Relaxed structures: amorphous SiO2/HfO2 with an oxide layer of 75% P and 25% Tl

Each slab has the added oxide between SiO2 below and HfO2 above. Learned potentials melted, quenched and relaxed it. DFT then relaxed only its middle, for up to 12 steps.

A slab (Hf24O112P6Si24Tl2), relaxed in r2SCAN:
168
Lattice="10.5 0 0 0 10.5 0 0 0 30" pbc="T T F"
O 3.003 5.303 5.171
O 2.218 7.992 5.204
O 0.328 6.162 5.404
O 0.389 10.054 5.441
O 3.007 0.001 5.734
O 3.948 2.685 5.725
Si 1.937 6.441 5.709
O 8.006 0.011 5.862
O 9.13 8.247 5.93
Si 4.059 4.326 6.017
O 5.602 4.932 5.951
Si 1.809 9.397 5.966
O 8.254 5.712 6.169
Si 9.46 9.825 6.225
Si 9.542 6.713 6.282
Si 3.913 1.186 6.443
O 5.473 0.71 6.599
Si 6.841 5.403 6.948
Si 6.946 0.243 7.105
O 2.064 6.485 7.334
O 3.537 4.511 7.498
O 1.465 8.93 7.529
O 9.767 10.467 7.715
O 6.519 6.773 7.772
O 10.076 6.903 7.809
O 3.166 1.264 7.889
O 7.048 4.171 8.004
O 6.835 9.361 7.975
O 7.665 1.368 8.057
Si 1.074 7.456 8.169
Si 9.141 1.09 8.731
Si 6.793 7.977 8.831
O 10.055 2.446 8.967
Si 3.461 4.222 9.06
Si 3.038 0.675 9.439
O 2.083 3.406 9.38
O 4.844 3.414 9.357
Si 6.397 3.875 9.445
O 3.58 9.645 9.411
O 5.484 7.895 9.741
O 1.173 7.364 9.765
O 8.059 7.797 9.82
Si 0.523 3.388 9.893
O 3.491 5.589 9.912
O 8.853 0.342 10.116
O 0.083 4.938 10.102
O 1.583 0.681 10.195
O 7.226 2.793 10.323
O 6.455 5.261 10.275
Si 4.463 8.831 10.501
O 3.896 1.381 10.649
Si 0.589 6.299 10.867
O 0.437 2.696 11.352
Si 3.429 6.236 11.401
Si 8.353 7.691 11.427
O 3.566 7.852 11.408
O 5.334 9.881 11.393
Si 0.995 1.208 11.644
O 9.82 6.985 11.608
Si 8.879 0.152 11.715
Si 4.75 0.794 11.9
Si 7.127 2.613 11.944
Si 6.343 5.477 11.875
O 1.866 5.965 11.859
O 10.426 0.132 12.142
O 8.287 9.188 12.06
O 4.734 5.641 12.228
O 7.225 6.794 12.193
O 5.725 1.955 12.349
O 8.217 1.496 12.375
O 7.041 4.138 12.555
O 1.85 1.452 12.993
O 3.958 0.386 13.276
P 2.977 1.33 14.05
O 3.486 2.621 14.493
O 0.317 9.584 15.055
O 2.486 0.401 15.218
Tl 5.392 4.444 15.23
Tl 0.208 7.024 15.906
P 1.143 10.408 15.945
O 6.884 1.62 15.969
O 6.608 6.808 16.041
O 0.475 1.367 16.243
O 2.853 6.42 16.429
O 8.453 8.203 17.122
P 6.069 1.585 17.188
O 4.978 2.715 17.213
O 9.274 3.022 17.197
P 7.452 6.994 17.234
O 1.591 9.791 17.244
P 9.998 1.714 17.453
O 5.456 0.244 17.624
O 8.318 5.773 17.642
O 9.121 0.528 17.708
P 3.496 6.279 17.744
O 4.754 5.417 17.857
O 3.674 7.675 18.532
O 6.828 2.189 18.558
O 6.627 7.438 18.556
O 0.478 2.079 18.655
O 0.153 7.745 18.806
Hf 8.636 4.079 18.916
O 2.613 5.594 18.876
Hf 8.897 9.097 18.882
Hf 5.203 3.639 19.053
O 10.448 4.917 19.132
O 3.308 2.863 19.219
Hf 5.242 9.269 19.168
O 3.445 10.257 19.234
Hf 1.705 9.154 19.305
O 6.847 4.756 19.415
O 7.113 9.975 19.371
O 0.008 10.119 19.476
Hf 1.605 3.815 19.57
O 8.772 2.48 20.255
O 8.614 7.702 20.39
Hf 7.042 1.167 20.532
Hf 6.915 6.469 20.521
Hf 10.423 6.543 20.459
Hf 3.458 1.289 20.617
Hf 3.497 6.588 20.645
Hf 10.405 1.22 20.661
O 5.317 2.382 20.653
O 1.799 7.723 20.737
O 5.207 7.748 20.658
O 4.951 5.164 20.932
O 1.554 2.464 20.993
O 8.719 5.273 20.97
O 5.212 10.439 20.978
O 1.698 5.179 21.078
O 1.771 10.463 21.059
O 8.716 0.081 21.155
O 3.436 1.121 22.703
O 6.933 1.122 22.7
O 10.434 1.123 22.7
O 3.437 6.369 22.687
O 6.94 6.372 22.686
O 10.443 6.369 22.684
O 3.44 3.839 22.886
O 6.938 3.842 22.879
O 10.438 3.841 22.884
O 3.438 9.094 22.891
O 6.937 9.096 22.894
O 10.44 9.095 22.888
Hf 1.69 4.957 23.167
Hf 5.189 4.958 23.165
Hf 8.689 4.96 23.165
Hf 1.688 10.21 23.182
Hf 5.187 10.211 23.187
Hf 8.689 10.211 23.183
Hf 3.439 2.374 24.285
Hf 6.938 2.377 24.28
Hf 10.436 2.375 24.282
Hf 3.438 7.618 24.274
Hf 6.939 7.62 24.276
Hf 10.44 7.618 24.272
O 1.688 6.32 24.642
O 5.192 6.326 24.638
O 8.691 6.327 24.638
O 1.684 1.076 24.657
O 5.189 1.079 24.66
O 8.686 1.081 24.656
O 1.688 3.519 24.7
O 5.189 3.523 24.701
O 8.685 3.525 24.699
O 1.688 8.763 24.704
O 5.185 8.766 24.709
O 8.691 8.767 24.704

A slab (Hf24O112P6Si24Tl2), relaxed in r2SCAN:
168
Lattice="10.5 0 0 0 10.5 0 0 0 30" pbc="T T F"
O 2.867 2.865 5.334
O 5.545 3.432 5.3
O 0.218 3.483 5.295
O 0.972 0.906 5.432
O 7.656 1.917 5.369
O 0.403 8.743 5.489
O 8.999 10.304 5.489
O 10.279 6.094 5.606
O 8.203 4.44 5.705
Si 1.363 2.436 5.822
Si 7.058 3.302 5.917
O 2.228 7.192 6.018
Si 0.024 10.211 6.01
Si 9.795 4.607 6.056
Si 7.805 0.562 6.234
Si 4.264 2.882 6.18
Si 0.621 7.326 6.229
O 6.435 10.212 6.23
O 4.045 9.175 6.479
O 4.459 1.349 6.708
Si 3.308 7.849 7.027
Si 5.028 10.358 7.012
O 4.31 6.599 7.317
O 1.403 2.57 7.444
O 4.238 3.925 7.437
O 6.815 3.069 7.488
O 0.079 10.281 7.648
O 10.083 4.404 7.667
O 8.265 0.832 7.779
O 2.075 5.135 7.849
O 0.199 7.421 7.814
Si 3.682 5.298 8.071
Si 1.043 3.939 8.244
O 2.537 8.238 8.416
O 5.268 10.115 8.591
Si 9.358 0.05 8.7
Si 6.477 3.221 9.021
Si 1.138 7.764 9.09
O 8.657 9.137 9.112
O 6.529 4.799 9.368
O 5.072 2.554 9.506
O 3.927 5.602 9.648
O 1.22 3.582 9.785
O 7.605 2.499 9.933
O 9.842 0.874 10.014
O 1.244 6.461 10.071
Si 5.19 9.657 10.14
O 7.796 6.855 10.195
O 0.655 8.894 10.158
O 4.454 8.22 10.271
Si 7.974 8.454 10.409
Si 6.993 5.553 10.725
O 6.666 9.345 10.735
Si 4.339 6.693 10.8
O 4.499 0.403 10.937
Si 4.679 2.025 10.991
Si 1.736 3.355 11.291
O 3.282 2.786 11.427
Si 7.518 2.785 11.53
O 5.691 6.144 11.487
Si 10.078 1.184 11.607
O 7.723 4.424 11.673
Si 1.627 6.348 11.653
O 8.958 8.535 11.676
Si 0.044 8.803 11.682
O 0.759 2.242 11.902
O 3.175 6.709 11.911
O 5.96 2.423 11.961
O 1.489 4.775 12.078
O 8.685 1.859 12.184
O 0.127 10.303 12.304
O 0.756 7.516 12.415
O 4.885 0.139 14.023
Tl 3.239 2.268 14.689
O 5.767 8.269 14.793
O 0.514 1.416 14.895
P 5.626 9.786 14.963
O 7.152 10.383 15.122
O 9.549 9.958 15.747
P 0.399 0.338 15.884
O 1.521 9.792 15.899
O 6.094 5.817 16.106
O 8.617 6.078 16.294
Tl 0.5 5.547 16.383
O 5.073 9.802 16.438
P 8.072 10.041 16.364
Hf 5.497 7.668 16.828
O 3.491 7.633 16.896
O 7.615 8.714 16.924
P 7.369 5.602 16.964
O 8.086 0.671 17.343
O 3.397 1.092 17.283
Hf 3.051 9.573 17.252
O 0.365 0.885 17.366
O 3.906 3.534 17.398
O 7.532 4.238 17.627
P 4.176 2.192 18.034
O 6.886 6.633 18.157
O 1.347 3.07 18.254
O 5.603 1.846 18.414
P 0.576 1.839 18.633
O 1.583 5.938 18.836
O 4.593 8.75 18.797
O 1.953 9.175 18.827
O 9.61 2.29 18.887
O 9.632 9.216 18.997
O 4.168 5.816 19.172
O 9.238 5.856 19.187
Hf 8.419 0.53 19.443
Hf 2.778 4.259 19.394
Hf 2.887 7.435 19.383
Hf 8.292 7.699 19.415
O 3.562 2.303 19.494
Hf 8.359 3.892 19.535
O 7.11 9.584 19.616
O 1.057 0.928 19.718
O 7.405 2.018 20.236
O 6.607 4.315 20.297
Hf 5.429 2.379 20.61
Hf 5.46 9.18 20.616
Hf 0.408 9.386 20.555
Hf 0.282 5.831 20.652
Hf 5.463 5.839 20.717
O 6.74 7.401 20.705
O 1.486 7.616 20.824
O 1.591 4.373 20.871
O 9.44 0.249 21.11
O 4.739 0.514 21.055
O 4.255 4.085 21.108
O 9.402 4.278 21.134
O 4.158 7.596 21.103
O 9.49 7.688 21.074
O 0.206 2.334 22.777
O 5.455 2.333 22.775
O 0.208 5.835 22.778
O 5.458 5.835 22.778
O 0.207 9.333 22.777
O 5.458 9.333 22.778
O 2.929 2.332 22.972
O 8.179 2.331 22.971
O 2.928 5.83 22.973
O 8.18 5.83 22.973
O 2.929 9.329 22.973
O 8.179 9.331 22.973
Hf 4.042 0.581 23.26
Hf 9.293 0.581 23.26
Hf 4.043 4.08 23.261
Hf 9.294 4.08 23.261
Hf 4.044 7.58 23.262
Hf 9.293 7.582 23.261
Hf 1.457 2.329 24.361
Hf 6.706 2.329 24.361
Hf 1.457 5.829 24.363
Hf 6.708 5.829 24.362
Hf 1.457 9.328 24.362
Hf 6.707 9.329 24.361
O 0.161 0.583 24.734
O 5.41 0.584 24.734
O 0.161 4.083 24.735
O 5.412 4.083 24.733
O 0.16 7.585 24.737
O 5.41 7.583 24.736
O 2.603 0.579 24.783
O 7.852 0.579 24.783
O 2.603 4.079 24.786
O 7.853 4.079 24.785
O 2.602 7.577 24.785
O 7.852 7.579 24.785

A slab (Hf24O112P6Si24Tl2), relaxed in r2SCAN:
168
Lattice="10.5 0 0 0 10.5 0 0 0 30" pbc="T T F"
O 1.528 5.65 5.28
O 10.086 7.745 5.379
O 4.692 8.739 5.421
O 2.846 0.21 5.529
O 2.357 2.89 5.481
O 7.409 8.107 5.468
O 0.362 1.265 5.555
O 3.949 4.829 5.905
O 2.122 8.178 5.9
O 8.904 10.155 5.949
Si 1.901 1.433 6.043
Si 2.369 4.428 6.035
Si 0.961 7.053 5.961
Si 8.849 8.543 6.101
Si 3.306 9.261 6.127
O 8.444 2.309 6.181
O 6.804 4.389 6.193
Si 5.981 8.136 6.231
Si 9.491 1.085 6.401
Si 5.364 5.053 6.675
O 5.612 6.641 6.714
Si 8.04 3.655 7.004
O 9.398 4.539 7.256
O 1.598 4.3 7.49
O 0.579 6.617 7.479
O 6.166 9.104 7.539
O 1.927 1.31 7.676
O 8.875 8.168 7.675
O 3.611 9.394 7.727
O 9.86 1.13 7.988
Si 0.256 5.11 7.994
O 5.057 4.369 8.105
O 7.438 3.297 8.481
Si 4.966 9.235 8.618
Si 0.757 1.27 8.792
Si 6.081 3.795 9.24
Si 8.938 8.216 9.295
O 5.281 0.059 9.466
O 0.084 5.295 9.569
O 0.992 10.412 9.624
O 4.536 8.09 9.716
O 0.92 2.518 9.773
O 8.141 6.957 9.875
O 0.102 7.974 9.871
O 8.583 9.584 10.001
O 5.42 2.576 10.062
O 2.363 6.547 10.082
O 6.409 5.025 10.218
Si 0.791 6.485 10.389
Si 5.972 1.106 10.478
O 7.551 1.134 10.503
Si 3.377 7.646 10.778
Si 0.801 9.349 10.791
Si 7.422 5.998 10.99
O 2.258 8.792 11.209
Si 8.763 0.231 11.29
O 9.715 1.566 11.432
Si 0.565 2.402 11.364
O 8.538 5.114 11.735
O 10.172 9.71 11.846
O 0.387 3.888 11.883
O 0.319 6.417 11.921
O 5.533 0.66 12.016
O 6.61 6.88 12.055
O 4.017 7.004 12.081
O 1.801 1.796 12.199
Si 9.985 5.076 12.435
O 7.891 0.056 12.736
Si 5.296 6.493 12.971
O 5.245 4.909 13.236
P 6.496 0.55 13.263
Si 2.381 1.927 13.718
O 3.739 2.75 13.844
O 6.558 1.948 13.899
O 2.735 0.315 14
O 9.934 4.989 13.999
O 5.985 10.013 14.208
O 5.335 7.25 14.361
Hf 5.394 3.519 14.605
O 1.267 2.513 14.775
Tl 10.272 7.682 14.937
O 7.052 4.55 15.341
P 2.903 10.361 15.493
Hf 0.392 4.336 15.637
O 3.813 9.171 15.602
Hf 5.948 8.509 15.731
O 1.454 5.863 15.782
O 1.449 10.111 16.015
O 7.342 6.924 16.188
O 3.304 1.113 16.277
O 9.223 5.292 16.438
P 7.676 5.451 16.416
O 7.523 9.764 16.405
O 4.623 3.727 16.537
Hf 1.291 1.55 16.936
O 10.197 2.789 16.96
O 7.871 1.611 17.302
O 2.242 3.382 17.274
Tl 2.323 7.578 17.31
P 7.966 0.109 17.577
O 5.351 8.252 17.564
P 3.701 3.608 17.759
O 7.305 4.86 17.801
O 9.386 10.256 18.053
Hf 8.624 3.309 18.299
O 3.698 4.965 18.552
O 1.345 0.946 18.774
O 4.077 2.514 18.753
O 3.644 10.283 18.85
O 6.967 10.333 18.795
O 10.308 4.682 19.051
Hf 5.063 9.123 19.256
O 7.164 2.812 19.647
O 0.113 8.224 19.746
O 9.604 2.097 19.777
O 3.688 7.632 19.768
Hf 0.045 10.221 19.859
Hf 3.177 1.186 20.18
O 8.046 6.853 20.215
Hf 3.578 5.889 20.322
Hf 10.231 6.358 20.278
Hf 7.201 1.111 20.473
Hf 0.248 3.406 20.646
O 2.082 2.831 20.677
O 5.32 0.337 20.851
O 1.639 5.52 20.873
O 5.705 5.668 20.885
O 6.028 8.127 20.879
P 6.77 6.838 20.984
O 1.771 10.428 21.009
O 8.836 10.424 20.97
O 9.158 4.852 21.149
O 0.124 1.314 22.598
O 3.625 1.313 22.6
O 7.128 1.315 22.599
O 0.128 6.562 22.597
O 3.626 6.563 22.595
O 7.126 6.565 22.597
O 0.13 4.037 22.793
O 3.628 4.036 22.794
O 7.128 4.038 22.793
O 0.132 9.288 22.795
O 3.628 9.286 22.795
O 7.128 9.288 22.794
Hf 1.879 5.151 23.081
Hf 5.378 5.152 23.081
Hf 8.879 5.152 23.08
Hf 1.881 10.402 23.085
Hf 5.378 10.402 23.084
Hf 8.88 10.401 23.082
Hf 0.129 2.565 24.182
Hf 3.629 2.566 24.184
Hf 7.129 2.566 24.182
Hf 0.13 7.815 24.181
Hf 3.628 7.814 24.182
Hf 7.127 7.816 24.181
O 1.876 1.273 24.554
O 5.378 1.273 24.554
O 8.879 1.269 24.554
O 1.879 3.714 24.611
O 5.379 3.713 24.608
O 8.879 3.711 24.605
O 1.88 6.523 24.551
O 5.377 6.522 24.552
O 8.877 6.52 24.552
O 1.879 8.963 24.613
O 5.378 8.963 24.61
O 8.879 8.96 24.605

A slab (Hf24O112P6Si24Tl2), relaxed in r2SCAN:
168
Lattice="10.5 0 0 0 10.5 0 0 0 30" pbc="T T F"
O 2.196 9.582 5.198
O 3.457 1.497 5.337
O 4.907 9.695 5.356
O 2.229 6.995 5.483
O 3.56 4.339 5.58
O 10.252 8.343 5.713
Si 3.481 10.419 5.768
Si 1.383 8.343 5.917
O 7.583 8.795 5.968
Si 2.72 5.62 6.247
Si 3.714 2.834 6.267
Si 6.082 9.27 6.433
O 10.402 2.577 6.478
O 9.355 0.16 6.553
O 1.267 4.969 6.567
Si 9.071 9.065 6.624
O 5.261 2.635 6.787
O 6.335 0.138 7.248
Si 0.986 3.529 7.241
Si 9.438 1.567 7.334
O 5.471 8.047 7.297
O 2.467 2.821 7.364
O 3.37 10.364 7.408
O 7.912 2.169 7.487
O 3.667 6.087 7.493
O 1.453 8.596 7.523
Si 6.341 1.71 7.603
O 9.073 8.654 8.213
Si 4.519 7.212 8.305
Si 2.511 9.425 8.426
O 0.241 3.894 8.615
O 10.253 1.353 8.728
O 9.43 6.233 8.953
O 3.45 8.221 9.016
O 5.796 1.845 9.095
O 5.33 6.501 9.469
Si 9.077 7.712 9.529
O 1.789 10.325 9.507
Si 9.964 4.869 9.6
Si 0.799 1.021 9.974
O 7.571 7.696 10.115
O 1.684 2.374 10.275
O 8.216 0.236 10.355
O 8.687 4.286 10.452
Si 5.343 1.651 10.586
O 0.623 5.232 10.636
Si 6.244 7 10.687
O 4.234 2.739 10.943
O 10.059 7.979 10.854
O 4.899 0.118 10.956
O 0.46 0.517 11.513
O 6.659 1.927 11.511
Si 2.724 2.719 11.485
O 6.52 5.618 11.475
P 7.752 0.795 11.622
O 5.519 8.098 11.638
Si 7.968 4.989 11.755
Si 0.976 4.847 12.14
Si 5.504 9.633 12.097
O 2.441 4.18 12.153
O 8.845 6.223 12.313
Si 10.077 7.264 12.343
O 8.816 1.486 12.493
O 7 10.2 12.509
O 2.59 1.575 12.602
O 10.476 3.693 12.743
O 0.866 6.329 12.822
Si 1.346 0.553 12.904
O 7.87 3.895 12.921
O 2.164 9.56 13.024
Si 9.12 2.921 13.228
O 4.616 9.747 13.458
O 9.864 8.317 13.565
P 3.247 9.406 14.121
O 0.739 0.867 14.322
O 3.279 7.884 14.482
O 9.142 2.53 14.729
P 9.89 8.148 15.171
O 3.035 10.244 15.333
Tl 1.681 5.042 15.478
O 4.518 5.987 15.517
O 10.059 6.718 15.579
O 8.502 8.702 15.611
O 0.472 9.072 15.673
P 4.087 7.366 15.839
Tl 6.999 5.303 15.937
O 5.18 8.443 15.956
Si 9.3 2.671 16.309
Hf 1.233 0.347 16.404
O 9.887 4.135 16.566
O 6.515 0.438 16.652
O 7.675 2.628 16.702
Hf 6.964 8.941 16.843
O 10.141 1.445 16.887
O 2.71 1.977 16.852
O 3.043 7.443 16.952
O 5.268 2.514 17.179
P 6.645 1.735 17.425
O 6.757 7.188 17.656
P 3.798 2.26 17.875
O 1.145 9.893 18.186
Hf 9.892 5.161 18.331
O 7.995 4.616 18.505
O 3.582 3.56 18.63
O 4.019 1.048 18.737
O 0.682 6.827 18.776
O 7.166 9.397 18.829
O 7.056 1.611 18.861
O 0.434 3.653 18.974
Hf 2.725 7.431 19.043
O 4.368 6.249 19.25
O 4.111 8.882 19.207
Hf 5.936 7.635 19.461
Hf 0.49 9.887 20.085
O 9.546 0.763 20.262
O 9.419 5.649 20.321
Hf 3.807 4.591 20.437
Hf 7.562 4.579 20.442
Hf 7.274 0.132 20.453
O 1.895 0.796 20.521
Hf 0.452 2.462 20.5
O 6.817 6.371 20.531
Hf 3.946 10.476 20.478
O 2.304 6.023 20.569
O 1.992 8.553 20.791
O 5.59 0.984 20.866
O 5.672 3.842 20.906
Hf 0.399 6.702 20.881
O 9.704 8.455 20.903
O 5.895 9.007 21.012
O 9.183 3.278 21.08
O 2.251 3.404 21.056
O 4.011 4.849 22.63
O 0.512 4.851 22.629
O 7.513 4.851 22.629
O 0.511 10.099 22.611
O 4.008 10.098 22.61
O 7.51 10.099 22.613
O 0.513 2.328 22.82
O 4.016 2.325 22.819
O 7.515 2.327 22.821
O 0.512 7.572 22.812
O 4.013 7.573 22.813
O 7.512 7.572 22.812
Hf 2.265 3.442 23.115
Hf 5.764 3.442 23.116
Hf 9.263 3.443 23.115
Hf 2.263 8.69 23.095
Hf 5.763 8.69 23.095
Hf 9.263 8.688 23.095
Hf 0.513 0.853 24.198
Hf 4.014 0.851 24.198
Hf 7.514 0.853 24.2
Hf 0.512 6.109 24.208
Hf 4.012 6.11 24.209
Hf 7.512 6.109 24.21
O 2.264 2.003 24.635
O 5.766 2.002 24.637
O 9.264 2.002 24.637
O 2.26 4.817 24.584
O 5.762 4.818 24.584
O 9.261 4.817 24.584
O 2.261 7.259 24.628
O 5.762 7.26 24.631
O 9.262 7.258 24.63
O 2.264 10.064 24.563
O 5.761 10.064 24.562
O 9.265 10.062 24.563

A slab (Hf24O112P6Si24Tl2), relaxed in r2SCAN:
168
Lattice="10.5 0 0 0 10.5 0 0 0 30" pbc="T T F"
O 2.8 1.732 5.135
O 3.78 4.45 5.228
O 2.109 9.531 5.367
O 5.702 6.305 5.483
O 2.849 6.98 5.56
Si 3.501 2.99 5.917
Si 4.111 5.93 5.879
O 8.087 7.658 5.953
Si 2.239 0.499 6.065
Si 1.842 8.138 6.209
O 0.204 7.961 6.265
O 4.866 2.257 6.407
O 8.111 5.045 6.356
Si 7.133 6.383 6.355
O 0.777 1.049 6.492
O 9.102 10.183 6.471
Si 9.228 8.556 6.723
O 8.94 2.442 6.78
Si 9.775 1.052 7.08
O 2.535 3.349 7.182
O 3.264 0.193 7.347
Si 8.142 3.76 7.381
O 4.159 5.885 7.503
O 6.579 3.515 7.659
O 2.259 8.384 7.778
Si 5.511 2.351 7.881
O 6.653 6.576 7.897
O 4.837 8.443 7.911
Si 3.508 9.333 8.241
Si 5.133 6.892 8.346
O 8.918 8.432 8.313
O 6.283 1.079 8.527
O 9.939 0.973 8.699
Si 2.794 3.078 8.751
O 8.663 4.085 8.892
O 4.367 2.756 8.95
O 1.886 1.835 9.211
O 2.454 4.365 9.642
Si 0.519 1.283 9.848
Si 8.415 8.773 9.8
O 3.645 9.642 9.819
O 4.83 6.613 9.894
Si 6.784 0.99 10.092
O 7.889 10.294 10.116
Si 7.915 3.935 10.349
O 7.131 7.917 10.312
O 7.549 2.344 10.548
O 6.449 4.633 10.451
O 0.878 10.451 10.691
O 9.634 8.302 10.765
O 10.492 2.36 10.949
O 5.416 0.716 10.992
Si 5.37 5.641 11.09
Si 2.511 4.564 11.243
O 8.979 4.746 11.271
Si 4.331 9.992 11.252
O 1.204 5.481 11.554
O 3.99 5.031 11.706
Si 6.652 7.997 11.877
O 2.278 3.143 12.027
O 5.318 8.93 11.995
Si 10.221 5.177 12.205
O 6.111 6.518 12.24
O 2.987 10.155 12.23
Si 1.323 10.268 12.241
Si 0.771 2.609 12.369
Si 9.594 8.13 12.38
O 7.989 8.467 12.742
O 9.851 6.603 12.889
O 0.348 9.1 12.877
O 0.962 1.153 13.074
O 0.008 3.828 13.128
O 7.112 3.631 13.305
Tl 4.191 1.935 14.314
P 7.279 4.032 14.708
O 7.144 5.556 15.016
O 8.648 3.642 15.37
O 6.234 3.304 15.64
O 8.848 8.04 15.633
Tl 7.631 0.207 15.811
O 4.766 10.447 15.862
O 0.846 7.488 16.262
O 6.124 8.43 16.303
O 1.128 3.434 16.49
O 3.646 8.205 16.52
Hf 7.186 6.792 16.585
P 9.892 7.574 16.633
P 4.794 9.207 16.704
O 3.667 3.254 16.751
O 9.319 6.061 16.976
Hf 9.702 3.66 17.055
O 5.682 5.706 17.347
P 2.367 3.827 17.361
O 2.45 5.346 17.398
Hf 5.606 3.641 17.546
O 9.316 1.785 17.606
Hf 2.31 7.355 17.85
O 9.692 8.259 17.984
O 4.952 9.5 18.214
O 6.102 1.692 18.392
O 7.55 4.053 18.436
O 10.374 4.468 18.722
O 7.467 7.023 18.703
O 2.17 3.207 18.758
O 2.233 9.116 18.766
O 8.148 10.458 18.825
P 9.308 0.965 18.958
O 0.183 0.328 19.058
O 4.616 4.263 19.16
Hf 9.531 6.341 19.23
O 3.763 7.165 19.321
Hf 5.574 6.287 19.408
O 0.884 7.061 19.411
O 4.063 1.131 19.748
P 5.585 1.259 19.76
O 9.105 2.129 20.027
Hf 3.936 9.141 20.003
Hf 0.579 9.117 20.239
Hf 7.628 3.673 20.428
Hf 7.709 8.936 20.354
Hf 0.72 3.582 20.452
O 5.825 8.022 20.471
O 6.047 10.491 20.531
Hf 3.598 3.14 20.574
O 9.233 7.696 20.632
O 5.895 2.437 20.737
O 9.26 4.868 20.85
O 2.277 4.757 20.895
O 6.248 5.135 20.884
O 1.954 2.17 20.957
O 2.295 9.831 21.016
O 9.305 10.118 20.995
O 0.563 3.756 22.543
O 4.064 3.755 22.54
O 7.564 3.754 22.542
O 0.563 9.006 22.54
O 4.064 9.004 22.54
O 7.563 9.005 22.541
O 0.564 1.032 22.737
O 4.064 1.031 22.736
O 7.564 1.032 22.738
O 0.565 6.284 22.734
O 4.064 6.282 22.738
O 7.565 6.281 22.737
Hf 2.313 5.17 23.025
Hf 5.814 5.169 23.025
Hf 9.315 5.169 23.025
Hf 2.313 10.419 23.022
Hf 5.814 10.419 23.025
Hf 9.313 10.42 23.024
Hf 0.564 2.505 24.125
Hf 4.064 2.505 24.123
Hf 7.564 2.506 24.125
Hf 0.564 7.754 24.123
Hf 4.064 7.755 24.125
Hf 7.565 7.754 24.124
O 2.313 1.358 24.548
O 5.814 1.359 24.549
O 9.314 1.36 24.55
O 2.317 3.799 24.497
O 5.81 3.8 24.498
O 9.311 3.801 24.5
O 2.313 6.609 24.55
O 5.815 6.609 24.549
O 9.316 6.609 24.55
O 2.312 9.05 24.496
O 5.813 9.049 24.498
O 9.313 9.049 24.497
